Relaxed structures: Fm-3m TiN(100) on C2/m Zn2V2O7(021)

9 cells of TiN(100) on 2 of Zn2V2O7(021), with [013] along [1-12]; the film is strained by +2.3% and +0.3% in the plane and −0.3% along its normal. The learned potential PET-MAD placed the film on the substrate, for up to three pairs of terminations. DFT then relaxed up to 6 Å on each side of the interface, with the rest of the substrate held and the rest of the film rigid, and the same atoms of each slab alone.

The strained slab of Fm-3m TiN(100) alone (54 N and 54 Ti atoms), relaxed in r2SCAN+rVV10:
108
Lattice="-2.0215 6.4144 0 -10.8748 -6.4144 0 0 0 24" pbc="T T F"
N -9.332 -3.908 6.71
N -11.439 -1.77 6.71
N -7.14 -1.769 6.71
N -9.246 0.369 6.71
N -4.948 0.369 6.71
N -0.649 0.369 6.71
N -7.055 2.507 6.71
N -2.756 2.507 6.71
N -4.862 4.645 6.71
Ti -11.481 -3.907 6.873
Ti -7.183 -3.908 6.873
Ti -9.289 -1.769 6.873
Ti -4.991 -1.769 6.873
Ti -11.396 0.368 6.873
Ti -7.097 0.368 6.873
Ti -2.798 0.369 6.873
Ti -4.905 2.506 6.873
Ti -2.713 4.644 6.873
N -11.481 -3.908 8.838
N -7.183 -3.907 8.838
N -9.289 -1.769 8.838
N -4.991 -1.77 8.838
N -11.396 0.369 8.838
N -7.097 0.369 8.838
N -2.798 0.369 8.838
N -4.905 2.507 8.838
N -2.713 4.645 8.838
Ti -9.332 -3.907 8.873
Ti -11.438 -1.769 8.872
Ti -7.14 -1.769 8.872
Ti -9.247 0.369 8.872
Ti -4.947 0.369 8.872
Ti -0.649 0.369 8.872
Ti -7.054 2.507 8.872
Ti -2.756 2.508 8.872
Ti -4.863 4.645 8.872
Ti -11.481 -3.908 10.927
Ti -7.183 -3.908 10.927
Ti -9.289 -1.769 10.927
Ti -4.99 -1.77 10.927
Ti -11.395 0.369 10.927
Ti -7.096 0.369 10.927
Ti -2.799 0.369 10.927
Ti -4.905 2.507 10.927
Ti -2.713 4.645 10.926
N -9.332 -3.907 10.976
N -11.439 -1.769 10.976
N -7.14 -1.769 10.976
N -9.246 0.369 10.976
N -4.948 0.369 10.976
N -0.649 0.369 10.976
N -7.055 2.507 10.976
N -2.755 2.507 10.976
N -4.862 4.645 10.976
N -11.48 -3.907 13.039
N -7.181 -3.907 13.039
N -9.288 -1.769 13.039
N -4.989 -1.769 13.039
N -11.394 0.369 13.039
N -7.096 0.369 13.039
N -2.797 0.369 13.039
N -4.904 2.507 13.039
N -2.712 4.645 13.039
Ti -9.333 -3.906 13.067
Ti -11.44 -1.768 13.067
Ti -7.141 -1.768 13.067
Ti -9.248 0.37 13.067
Ti -4.949 0.37 13.067
Ti -0.65 0.37 13.067
Ti -7.056 2.508 13.067
Ti -2.757 2.508 13.067
Ti -4.864 4.646 13.067
Ti -11.481 -3.909 15.139
Ti -7.182 -3.909 15.139
Ti -9.289 -1.77 15.139
Ti -4.99 -1.77 15.139
Ti -11.396 0.368 15.139
Ti -7.097 0.368 15.139
Ti -2.798 0.368 15.139
Ti -4.905 2.506 15.139
Ti -2.713 4.644 15.139
N -9.33 -3.909 15.159
N -11.437 -1.771 15.159
N -7.138 -1.771 15.159
N -9.245 0.368 15.159
N -4.946 0.368 15.159
N -0.648 0.368 15.159
N -7.053 2.506 15.159
N -2.754 2.506 15.159
N -4.861 4.644 15.159
Ti -9.33 -3.909 17.127
Ti -11.436 -1.771 17.127
Ti -7.138 -1.771 17.127
Ti -9.244 0.367 17.127
Ti -4.946 0.367 17.127
Ti -0.647 0.367 17.127
Ti -7.052 2.505 17.127
Ti -2.754 2.505 17.127
Ti -4.86 4.643 17.127
N -11.478 -3.907 17.295
N -7.179 -3.907 17.295
N -9.286 -1.769 17.295
N -4.987 -1.769 17.295
N -11.393 0.37 17.295
N -7.094 0.37 17.295
N -2.795 0.37 17.295
N -4.902 2.508 17.295
N -2.71 4.646 17.295
